Relaxed structures from a DFT study of one H2O molecule in phosphosilicate glass with one P to eight Si (modelled as Si32P4O74)

They can include metastable forms, forms that only their symmetry keeps from distorting, and reference structures, such as a clean host or a free molecule. Many lattices were held, and may come from another functional. Learned potentials proposed many of the starting structures, and made any amorphous part.

A cell of the film with one added H2O (2 H, 75 O, 4 P and 32 Si atoms), relaxed in r2SCAN+rVV10:
113
Lattice="11.5615 0.1275 0.0346 0.1273 11.7925 -0.2104 0.0342 -0.2102 11.7808" pbc="T T T"
H 8.571 0.888 0.087
O 10.039 3.551 0.395
O 9.42 8.462 0.376
O 5.139 10.69 0.373
O 7.811 1.056 0.671
O 1.494 10.854 0.864
H 7.752 0.272 1.245
O 3.609 3.808 1.25
O 10.978 6.695 1.414
O 1.477 5.32 1.567
O 5.648 8.287 1.594
Si 4.889 9.727 1.632
Si 9.711 7.698 1.758
O 3.342 9.393 1.912
Si 9.805 3.482 1.992
Si 3.001 5.035 2.123
O 3.86 6.401 2.056
O 8.526 6.743 2.245
O 8.344 4.092 2.282
Si 2.032 10.267 2.255
P 0.207 5.692 2.416
O 7.814 10.614 2.544
O 9.985 2.024 2.626
O 10.972 4.466 2.58
O 6.262 5.74 2.592
Si 5.265 7.017 2.562
Si 7.818 5.476 2.937
O 0.938 9.314 2.94
O 5.315 10.668 2.918
O 10.585 11.216 2.936
O 10.015 8.664 2.992
O 2.431 11.485 3.238
Si 11.02 9.774 3.545
P 6.742 10.846 3.509
Si 10.342 0.911 3.744
O 2.859 4.644 3.659
O 0.438 6.324 3.705
O 5.277 7.668 4.051
O 6.613 0.491 4.337
O 0.248 1.138 4.281
O 2.709 2.164 4.255
Si 1.834 0.827 4.48
O 8.12 5.341 4.523
O 6.703 9.879 4.742
Si 2.414 3.65 4.829
O 9.192 0.896 4.901
O 7.465 2.877 5.165
O 11.03 9.837 5.167
Si 7.677 1.29 5.294
O 0.869 3.708 5.275
Si 5.819 8.587 5.257
Si 8.349 4.172 5.635
O 9.896 3.716 5.717
O 1.924 9.169 5.828
O 2.069 0.401 6.023
O 3.307 4.079 6.1
O 4.541 9.061 6.122
O 3.172 6.802 6.18
O 6.875 7.795 6.166
Si 11.328 3.425 6.42
Si 0.46 9.567 6.409
Si 3.127 8.382 6.559
O 7.214 0.78 6.793
Si 3.664 5.431 6.897
O 11.591 1.92 6.977
O 7.797 4.727 7.042
O 5.267 5.46 7.027
Si 1.078 0.613 7.295
O 0.468 10.962 7.259
O 9.187 7.644 7.369
O 11.602 8.506 7.457
Si 7.615 7.886 7.593
O 11.531 4.394 7.683
O 8.913 2.198 7.933
Si 6.577 5.283 7.938
O 2.881 8.57 8.141
P 7.851 1.227 8.164
O 2.959 5.365 8.332
O 7.372 9.299 8.295
Si 10.448 7.842 8.355
O 7.009 6.722 8.542
O 1.986 1.024 8.579
O 8.316 11.669 8.634
O 10.847 6.453 9.04
O 6.669 1.769 9.054
O 6.235 4.332 9.181
Si 11.276 4.917 9.164
Si 7.474 10.476 9.376
O 10.084 8.796 9.589
Si 2.669 8.561 9.735
O 5.973 10.919 9.7
O 10.101 4.052 9.879
Si 2.479 5.507 9.852
O 1.058 4.743 10.023
Si 6.559 3.048 10.08
Si 2.279 0.907 10.169
O 2.352 7.066 10.249
O 1.46 9.523 10.221
O 4.078 9.082 10.34
O 3.478 -0.126 10.491
O 9.77 1.543 10.465
Si 4.705 10.551 10.609
O 8.229 10.084 10.742
O 0.922 0.327 10.83
O 2.738 2.312 10.828
P 9.503 2.937 10.785
O 7.975 3.312 10.845
O 3.579 4.805 10.789
Si 9.66 9.381 11.022
O 5.335 2.832 11.101
Si 0.799 10.638 11.212
Si 3.827 3.345 11.437
O 10.796 10.437 11.465

A cell of the film with one added H2O (2 H, 75 O, 4 P and 32 Si atoms), relaxed in r2SCAN+rVV10:
113
Lattice="11.5615 0.1275 0.0346 0.1273 11.7925 -0.2104 0.0342 -0.2102 11.7808" pbc="T T T"
O 4.891 10.466 0.204
O 9.939 3.694 0.357
O 9.316 8.469 0.442
O 1.703 10.745 0.891
O 3.716 3.725 1.3
O 11.05 6.681 1.265
O 1.578 5.248 1.437
O 5.733 8.228 1.597
Si 5.02 9.69 1.588
Si 9.786 7.662 1.741
Si 9.852 3.524 1.953
O 3.933 6.358 2.011
Si 3.081 4.992 2.102
P 0.311 5.686 2.243
O 3.555 9.421 2.216
O 8.671 6.672 2.308
O 8.4 4.058 2.409
Si 2.195 10.284 2.351
O 10.077 2.026 2.472
O 11.049 4.496 2.51
O 5.89 10.763 2.462
O 6.331 5.755 2.641
Si 5.298 7.001 2.593
O 10.533 11.225 2.808
O 10.216 8.601 2.945
Si 7.873 5.472 3.011
O 1.023 9.45 3.048
O 2.603 11.555 3.254
O 0.622 6.378 3.49
Si 11.039 9.843 3.508
Si 10.383 0.924 3.628
O 2.88 4.703 3.659
O 8.018 10.086 3.703
P 6.734 10.772 3.766
O 2.658 2.243 4.134
O 5.215 7.645 4.087
O 0.293 1.069 4.184
O 6.68 0.515 4.296
Si 1.883 0.874 4.449
O 8.111 5.39 4.606
O 9.249 1.026 4.785
Si 2.367 3.685 4.789
O 5.756 10.175 4.837
H 11.452 6.48 5.028
O 10.954 9.986 5.12
O 7.447 2.905 5.23
O 0.814 3.798 5.211
Si 7.741 1.323 5.251
Si 5.545 8.62 5.333
H 10.077 6.907 5.595
Si 8.315 4.211 5.715
O 9.856 3.764 5.784
O 1.745 9.046 5.82
O 10.925 6.525 5.856
O 2.138 0.542 6.012
O 3.236 3.936 6.125
O 2.882 6.565 6.139
O 6.861 8.13 6.121
O 4.307 8.725 6.343
Si 11.318 3.504 6.41
Si 0.347 9.668 6.381
Si 2.826 8.127 6.579
O 7.366 0.721 6.744
O 11.573 1.963 6.85
Si 3.544 5.301 6.918
O 5.152 5.427 6.993
O 7.714 4.8 7.088
O 0.517 11.068 7.184
Si 1.089 0.724 7.251
O 9.046 7.582 7.459
O 11.324 8.81 7.518
Si 7.508 8.014 7.598
O 11.61 4.321 7.756
O 8.888 2.309 7.939
Si 6.459 5.359 7.932
P 7.861 1.292 8.121
O 2.451 8.209 8.134
O 2.935 5.249 8.397
O 6.75 6.864 8.45
Si 10.359 7.876 8.356
O 7.432 9.404 8.385
O 1.89 1.153 8.599
O 8.215 0.023 8.937
O 6.583 1.854 8.866
O 11.021 6.541 8.927
O 6.212 4.436 9.233
Si 11.297 4.989 9.16
Si 7.544 10.586 9.455
Si 2.669 8.411 9.7
O 9.955 8.69 9.685
O 6.04 11.015 9.779
O 9.987 4.305 9.872
Si 2.494 5.42 9.93
O 4.157 9.038 9.873
Si 6.537 3.061 9.989
O 1.021 4.758 10.107
O 3.584 11.587 10.054
Si 2.247 0.854 10.15
O 10.099 1.751 10.336
O 1.544 9.381 10.318
O 2.532 6.964 10.401
Si 4.669 10.474 10.414
P 9.557 3.045 10.697
O 7.978 3.153 10.75
O 3.58 4.661 10.828
O 8.319 10.247 10.83
O 0.959 0.187 10.857
O 2.757 2.173 10.946
O 5.368 2.747 11.057
Si 9.666 9.376 11.094
Si 0.907 10.512 11.29
Si 3.864 3.222 11.481
O 10.915 10.281 11.57

A cell of the film with one added H2O (2 H, 75 O, 4 P and 32 Si atoms), relaxed in r2SCAN+rVV10:
113
Lattice="11.5615 0.1275 0.0346 0.1273 11.7925 -0.2104 0.0342 -0.2102 11.7808" pbc="T T T"
O 5.026 10.418 0.172
O 9.332 8.409 0.298
O 9.998 3.572 0.354
O 1.733 10.737 0.876
O 3.635 3.815 1.319
O 10.943 6.617 1.298
O 4.153 1.213 1.39
O 1.504 5.345 1.526
H 5.016 0.83 1.605
O 5.75 8.218 1.633
Si 5.065 9.688 1.581
Si 9.722 7.671 1.675
Si 9.821 3.508 1.95
Si 3.007 5.065 2.14
O 3.877 6.42 2.066
H 3.884 1.697 2.186
O 3.599 9.482 2.219
O 8.374 4.127 2.301
P 0.206 5.692 2.339
O 8.542 6.771 2.271
Si 2.202 10.283 2.339
O 5.945 10.775 2.446
O 9.952 2.02 2.528
O 11.032 4.431 2.535
Si 5.274 7.006 2.626
O 6.271 5.731 2.668
O 10.169 8.681 2.809
O 10.603 11.258 2.819
Si 7.841 5.507 2.971
O 1.038 9.379 2.969
O 2.501 11.541 3.299
Si 11.068 9.826 3.443
O 0.391 6.366 3.613
Si 10.356 0.936 3.667
O 2.82 4.723 3.691
O 8.064 10.143 3.729
P 6.763 10.792 3.772
O 2.674 2.233 4.135
O 5.206 7.651 4.118
O 0.251 1.176 4.213
O 6.667 0.542 4.291
Si 1.828 0.897 4.47
O 8.134 5.388 4.553
O 9.237 0.982 4.846
Si 2.379 3.677 4.819
O 5.781 10.174 4.824
O 11.022 9.94 5.059
O 7.471 2.922 5.199
Si 7.726 1.336 5.265
O 0.847 3.73 5.311
Si 5.593 8.623 5.345
Si 8.326 4.236 5.685
O 9.878 3.811 5.774
O 1.859 9.081 5.788
O 2.07 0.567 6.032
O 3.301 3.943 6.115
O 6.934 8.12 6.076
O 2.945 6.581 6.153
Si 0.41 9.613 6.317
O 4.394 8.729 6.404
Si 11.298 3.46 6.462
Si 2.899 8.144 6.59
O 7.287 0.763 6.751
Si 3.566 5.3 6.939
O 11.505 1.93 6.954
O 7.72 4.833 7.052
O 5.165 5.423 7.08
O 0.495 10.991 7.181
Si 1.041 0.675 7.293
O 11.421 8.603 7.333
O 9.117 7.529 7.441
Si 7.588 8.007 7.549
O 11.525 4.373 7.761
O 8.812 2.365 7.91
Si 6.508 5.381 7.961
P 7.801 1.337 8.121
O 2.469 8.229 8.131
Si 10.416 7.882 8.332
O 7.546 9.424 8.293
O 2.88 5.223 8.383
O 6.805 6.899 8.435
O 1.884 1.081 8.616
O 8.193 0.074 8.927
O 6.536 1.883 8.894
O 11.023 6.562 9
Si 11.271 4.995 9.203
O 6.327 4.48 9.287
Si 7.564 10.583 9.395
O 10.081 8.845 9.571
Si 2.653 8.39 9.709
O 6.036 10.946 9.69
O 9.957 4.33 9.92
Si 2.483 5.382 9.932
O 4.14 9.002 9.915
Si 6.554 3.08 10.035
O 1.009 4.719 10.12
O 3.6 11.561 10.084
Si 2.265 0.833 10.174
O 10.158 1.766 10.216
O 1.52 9.362 10.315
O 2.501 6.935 10.385
Si 4.69 10.441 10.405
P 9.583 3.01 10.685
O 8.005 3.071 10.787
O 3.582 4.632 10.813
O 8.336 10.238 10.771
O 0.964 0.18 10.872
O 2.76 2.183 10.914
Si 9.699 9.39 11.032
O 5.39 2.798 11.11
Si 0.912 10.504 11.295
Si 3.859 3.202 11.525
O 10.917 10.285 11.6

A cell of the film with one added H2O (2 H, 75 O, 4 P and 32 Si atoms), relaxed in r2SCAN+rVV10:
113
Lattice="11.5615 0.1275 0.0346 0.1273 11.7925 -0.2104 0.0342 -0.2102 11.7808" pbc="T T T"
O 4.919 10.486 0.225
O 9.377 8.41 0.27
O 10.053 3.498 0.383
H 0.8 1.665 0.709
O 1.794 10.648 0.838
O 3.61 3.754 1.288
O 10.974 6.632 1.297
O 1.492 5.283 1.531
O 0.952 2.009 1.605
H 1.896 2.219 1.638
O 5.704 8.212 1.579
Si 5.051 9.7 1.605
Si 9.742 7.675 1.657
Si 9.831 3.503 1.979
O 3.875 6.371 2.032
Si 2.999 5.019 2.136
O 8.364 4.142 2.223
O 8.55 6.783 2.239
O 3.609 9.487 2.301
Si 2.198 10.274 2.35
P 0.214 5.698 2.351
O 5.994 10.74 2.439
O 9.865 2.047 2.636
O 10.965 4.496 2.598
O 6.278 5.735 2.613
Si 5.264 6.993 2.582
O 10.164 8.693 2.792
O 10.592 11.276 2.832
Si 7.846 5.507 2.92
O 1.02 9.395 2.975
O 2.471 11.578 3.247
Si 11.047 9.839 3.446
O 0.454 6.401 3.601
Si 10.334 0.941 3.719
O 2.836 4.702 3.691
O 8.096 10.142 3.758
P 6.789 10.781 3.772
O 5.222 7.634 4.079
O 2.635 2.239 4.163
O 6.668 0.526 4.299
O 0.21 1.156 4.312
Si 1.8 0.899 4.465
O 8.14 5.369 4.503
Si 2.368 3.681 4.836
O 5.799 10.156 4.812
O 9.226 0.94 4.915
O 11.006 9.922 5.065
O 7.466 2.912 5.184
Si 7.712 1.325 5.279
O 0.841 3.771 5.342
Si 5.607 8.604 5.312
Si 8.319 4.231 5.651
O 9.867 3.799 5.771
O 1.864 9.086 5.77
O 2.071 0.531 6.022
O 3.304 3.946 6.124
O 2.953 6.58 6.134
O 6.935 8.092 6.064
Si 0.412 9.6 6.309
O 4.405 8.72 6.363
Si 11.284 3.464 6.472
Si 2.912 8.146 6.558
O 7.245 0.784 6.772
Si 3.553 5.305 6.947
O 11.517 1.94 6.974
O 7.703 4.847 7.007
O 5.143 5.418 7.153
O 0.483 10.979 7.177
Si 1.035 0.66 7.273
O 11.462 8.569 7.327
O 9.131 7.554 7.424
Si 7.595 8.009 7.535
O 11.468 4.374 7.781
O 8.781 2.381 7.939
Si 6.527 5.381 7.969
P 7.778 1.341 8.136
O 2.519 8.24 8.107
Si 10.427 7.887 8.324
O 7.54 9.427 8.281
O 2.814 5.247 8.368
O 6.832 6.899 8.436
O 1.881 1.063 8.603
O 8.185 0.073 8.928
O 6.521 1.873 8.936
O 10.984 6.562 9.028
Si 11.233 4.994 9.225
O 6.409 4.481 9.305
Si 7.574 10.572 9.396
O 10.112 8.882 9.545
Si 2.651 8.412 9.683
O 6.051 10.911 9.738
Si 2.43 5.421 9.915
O 9.939 4.326 9.973
O 4.143 8.984 9.956
Si 2.299 0.833 10.141
Si 6.593 3.081 10.061
O 0.983 4.718 10.131
O 3.62 11.554 10.051
O 10.207 1.764 10.202
O 1.521 9.427 10.222
O 2.428 6.97 10.371
Si 4.69 10.429 10.43
P 9.61 2.981 10.717
O 8.03 3.012 10.833
O 3.563 4.696 10.789
O 8.361 10.236 10.765
O 1.019 0.223 10.933
O 2.827 2.173 10.892
Si 9.731 9.401 11.015
O 5.4 2.852 11.126
Si 0.941 10.504 11.283
Si 3.865 3.275 11.473
O 10.943 10.309 11.585

A cell of the film with one added H2O (2 H, 75 O, 4 P and 32 Si atoms), relaxed in r2SCAN+rVV10:
113
Lattice="11.5615 0.1275 0.0346 0.1273 11.7925 -0.2104 0.0342 -0.2102 11.7808" pbc="T T T"
O 5.11 10.526 0.145
O 9.203 8.251 0.288
O 9.924 3.723 0.491
O 1.74 10.651 0.621
O 11.244 0.647 0.654
H 10.573 0.259 1.241
O 3.497 3.716 1.266
O 10.864 6.561 1.358
Si 5.09 9.754 1.545
O 1.44 5.306 1.579
O 5.68 8.235 1.589
Si 9.687 7.672 1.707
O 3.871 6.327 1.99
Si 9.735 3.614 2.093
Si 2.963 4.995 2.135
O 3.596 9.605 2.131
Si 2.199 10.419 2.13
O 8.305 4.265 2.411
P 0.173 5.708 2.411
O 8.541 6.895 2.506
O 6.007 10.765 2.459
O 9.765 2.109 2.643
Si 5.18 7.051 2.608
O 10.985 4.461 2.703
O 10.255 8.796 2.657
O 6.244 5.852 2.834
O 10.499 11.358 2.823
O 1.061 9.634 2.944
O 2.386 0.016 3.1
Si 7.805 5.622 3.147
Si 11.069 9.93 3.401
O 0.397 6.455 3.638
Si 10.32 1.026 3.724
O 2.81 4.724 3.706
O 8.078 10.101 3.798
P 6.793 10.787 3.799
O 4.97 7.776 4.048
O 0.267 1.285 4.064
O 6.741 0.534 4.337
Si 1.842 0.928 4.292
O 2.696 2.279 4.25
O 8.142 5.419 4.712
O 5.771 10.216 4.84
Si 2.384 3.719 4.886
O 9.292 1.002 4.979
O 10.997 9.956 5.017
Si 7.757 1.339 5.339
O 7.524 2.928 5.261
Si 5.476 8.665 5.294
O 0.855 3.801 5.408
O 1.791 8.966 5.728
O 2.035 0.284 5.764
Si 8.345 4.237 5.808
O 9.903 3.831 5.948
O 6.799 8.016 5.946
O 3.325 3.974 6.169
O 2.985 6.579 6.175
Si 0.378 9.553 6.273
O 4.33 8.808 6.402
Si 11.343 3.341 6.516
Si 2.869 8.141 6.59
O 11.57 1.752 6.745
O 7.302 0.812 6.835
Si 3.533 5.316 7.028
Si 1.141 0.538 7.109
O 7.677 4.763 7.177
O 9.068 7.438 7.152
O 0.557 10.9 7.167
O 5.115 5.425 7.277
O 11.336 8.584 7.301
Si 7.575 7.989 7.36
O 0.079 3.765 7.957
O 7.657 9.467 7.988
O 8.9 2.309 8.076
Si 6.507 5.421 8.068
Si 10.331 7.68 8.133
O 2.45 8.237 8.124
P 7.815 1.346 8.219
O 2.098 1.042 8.331
O 2.722 5.258 8.411
O 6.849 6.969 8.403
O 10.957 6.269 8.543
O 8.126 0.065 9.025
O 6.552 1.961 8.953
Si 11.232 4.841 9.193
Si 7.524 10.454 9.246
O 6.364 4.582 9.442
O 9.922 8.367 9.522
O 5.975 10.704 9.497
Si 2.48 8.467 9.711
Si 2.331 0.827 9.936
O 9.891 4.278 9.971
Si 2.343 5.47 9.962
Si 6.511 3.135 10.113
O 3.969 9.012 10.054
O 1.32 9.452 10.145
O 0.881 4.803 10.22
O 3.579 -0.142 10.261
O 0.981 0.14 10.439
O 2.309 7.012 10.401
Si 4.668 10.42 10.386
O 10.062 1.753 10.546
O 8.25 9.966 10.594
O 2.715 2.205 10.74
O 3.472 4.725 10.825
O 7.928 3.097 10.937
P 9.493 3.065 10.861
Si 9.598 9.11 10.904
O 5.283 2.84 11.11
Si 0.718 10.642 11.17
Si 3.733 3.258 11.44
O 10.792 10.059 11.381
H 10.807 0.986 11.732

A cell of the film with one added H2O (2 H, 75 O, 4 P and 32 Si atoms), relaxed in r2SCAN+rVV10:
113
Lattice="11.5615 0.1275 0.0346 0.1273 11.7925 -0.2104 0.0342 -0.2102 11.7808" pbc="T T T"
H 8.52 1.012 0.009
O 5.065 10.474 0.192
O 9.448 8.365 0.286
O 9.969 3.775 0.366
O 7.687 1.216 0.473
H 7.413 0.396 0.906
O 1.746 10.772 0.861
O 3.727 3.704 1.312
O 11.117 6.643 1.302
O 1.601 5.229 1.552
O 5.781 8.21 1.6
Si 5.103 9.687 1.578
Si 9.842 7.631 1.665
Si 9.867 3.53 1.962
O 3.97 6.334 2.037
Si 3.118 4.966 2.147
O 8.69 6.68 2.235
O 3.613 9.445 2.151
Si 2.239 10.279 2.31
O 8.417 4.062 2.417
P 0.325 5.674 2.352
O 10.117 2.027 2.452
O 5.974 10.746 2.476
O 11.059 4.473 2.56
Si 5.329 6.995 2.605
O 6.371 5.765 2.686
O 10.216 8.656 2.814
O 10.606 11.244 2.768
Si 7.926 5.492 3.004
O 1.067 9.409 2.965
O 2.626 11.53 3.245
Si 11.087 9.834 3.428
Si 10.435 0.933 3.607
O 0.556 6.357 3.615
O 2.97 4.655 3.709
O 8.095 10.109 3.743
P 6.801 10.776 3.795
O 5.215 7.67 4.082
O 0.341 1.091 4.172
O 2.76 2.184 4.22
O 6.729 0.52 4.316
Si 1.919 0.838 4.46
O 8.204 5.419 4.595
O 9.311 1.022 4.777
Si 2.432 3.64 4.827
O 5.82 10.17 4.856
O 11.032 9.963 5.043
Si 7.805 1.337 5.248
O 7.538 2.922 5.192
O 0.863 3.71 5.193
Si 5.605 8.61 5.335
Si 8.385 4.232 5.693
O 9.934 3.816 5.816
O 1.86 9.086 5.773
O 2.118 0.43 6.013
O 6.932 8.081 6.072
O 3.234 3.936 6.196
O 2.911 6.585 6.153
Si 0.409 9.604 6.304
Si 11.388 3.451 6.413
O 4.398 8.713 6.383
Si 2.898 8.152 6.577
O 7.42 0.779 6.754
O 0.048 1.791 6.865
Si 3.601 5.326 6.915
O 5.212 5.443 6.88
O 7.758 4.769 7.077
O 0.492 10.97 7.195
Si 1.094 0.627 7.263
O 11.418 8.561 7.284
O 9.107 7.496 7.439
Si 7.572 7.954 7.55
O 0.165 4.235 7.66
Si 6.476 5.332 7.876
O 9.02 2.267 7.967
P 7.961 1.282 8.143
O 2.489 8.268 8.124
Si 10.428 7.834 8.297
O 7.506 9.35 8.325
O 3.092 5.323 8.432
O 6.787 6.827 8.413
O 1.938 1.048 8.588
O 8.291 -0.041 8.884
O 6.72 1.838 8.941
O 11.017 6.495 8.944
O 6.136 4.388 9.135
Si 11.393 4.952 9.138
Si 7.594 10.536 9.391
O 10.141 8.801 9.548
Si 2.688 8.457 9.695
O 6.087 10.973 9.694
O 10.159 4.144 9.82
Si 2.578 5.469 9.944
O 4.174 9.064 9.907
Si 6.565 3.095 9.993
O 1.123 4.763 10.07
O 3.652 11.622 10.141
Si 2.304 0.867 10.157
O 1.556 9.442 10.277
O 2.533 7.016 10.402
Si 4.742 10.488 10.42
O 9.838 1.663 10.537
P 9.525 3.071 10.748
O 7.994 3.431 10.706
O 8.363 10.149 10.764
O 0.989 0.244 10.868
O 2.791 2.233 10.881
O 3.629 4.728 10.893
Si 9.757 9.346 11.007
O 5.394 2.784 11.055
Si 0.93 10.556 11.274
Si 3.897 3.255 11.486
O 10.935 10.314 11.549

A cell of the film (74 O, 4 P and 32 Si atoms), relaxed in r2SCAN+rVV10:
110
Lattice="11.5615 0.1275 0.0346 0.1273 11.7925 -0.2104 0.0342 -0.2102 11.7808" pbc="T T T"
O 4.904 10.48 0.227
O 9.979 3.576 0.346
O 9.377 8.387 0.277
O 1.759 10.698 0.88
O 3.666 3.742 1.308
O 11.009 6.614 1.283
O 1.533 5.264 1.53
O 5.715 8.21 1.586
Si 5.045 9.691 1.603
Si 9.766 7.645 1.654
Si 9.82 3.495 1.943
Si 3.04 4.995 2.146
O 3.893 6.362 2.054
O 8.595 6.724 2.232
O 8.369 4.092 2.311
P 0.241 5.664 2.329
O 3.597 9.457 2.281
Si 2.201 10.266 2.363
O 5.971 10.738 2.449
O 9.974 2.006 2.511
O 11.021 4.431 2.526
O 6.297 5.741 2.633
Si 5.278 6.995 2.597
O 10.176 8.661 2.798
O 10.589 11.247 2.818
Si 7.858 5.493 2.953
O 1.027 9.387 2.999
O 2.518 11.555 3.271
Si 11.046 9.819 3.45
O 0.441 6.341 3.6
Si 10.363 0.93 3.66
O 2.861 4.68 3.701
O 8.082 10.132 3.754
P 6.779 10.781 3.773
O 5.227 7.648 4.088
O 0.261 1.157 4.205
O 2.685 2.213 4.217
O 6.683 0.531 4.285
Si 1.836 0.877 4.482
O 8.136 5.388 4.54
O 9.249 0.995 4.841
Si 2.378 3.666 4.845
O 5.79 10.173 4.825
O 10.983 9.926 5.066
O 7.471 2.918 5.198
Si 7.732 1.333 5.256
O 0.832 3.744 5.294
Si 5.588 8.62 5.326
Si 8.319 4.239 5.676
O 9.87 3.824 5.789
O 1.836 9.105 5.784
O 2.038 0.491 6.04
O 2.907 6.595 6.15
O 6.91 8.115 6.091
O 3.262 3.956 6.162
Si 0.379 9.608 6.319
O 4.374 8.732 6.364
Si 11.298 3.467 6.455
Si 2.88 8.163 6.573
O 7.301 0.754 6.745
O 11.501 1.932 6.937
Si 3.545 5.33 6.946
O 7.702 4.838 7.038
O 5.147 5.455 7.057
O 0.433 10.982 7.197
Si 1.005 0.654 7.291
O 11.426 8.568 7.322
O 9.092 7.566 7.447
Si 7.556 8.015 7.566
O 11.548 4.37 7.76
O 8.809 2.358 7.927
Si 6.487 5.383 7.944
P 7.8 1.322 8.12
O 2.483 8.261 8.122
Si 10.401 7.886 8.329
O 7.487 9.419 8.332
O 2.891 5.279 8.406
O 6.794 6.888 8.447
O 1.84 1.071 8.62
O 8.185 0.057 8.927
O 6.527 1.863 8.886
O 10.968 6.552 9
Si 11.259 4.992 9.197
O 6.29 4.462 9.254
Si 7.556 10.582 9.427
O 10.104 8.874 9.56
Si 2.651 8.438 9.697
O 6.045 10.97 9.773
O 9.958 4.296 9.901
Si 2.458 5.444 9.941
O 4.143 9.034 9.921
Si 6.54 3.072 10.012
O 0.998 4.753 10.121
O 3.599 11.601 10.084
Si 2.249 0.855 10.173
O 10.124 1.733 10.239
O 1.523 9.429 10.275
O 2.462 6.994 10.392
Si 4.673 10.472 10.437
P 9.564 2.994 10.682
O 7.985 3.078 10.773
O 3.558 4.706 10.841
O 8.351 10.229 10.787
O 0.974 0.221 10.932
O 2.765 2.207 10.906
Si 9.721 9.391 11.031
O 5.361 2.806 11.082
Si 0.92 10.524 11.31
Si 3.846 3.262 11.488
O 10.929 10.293 11.611
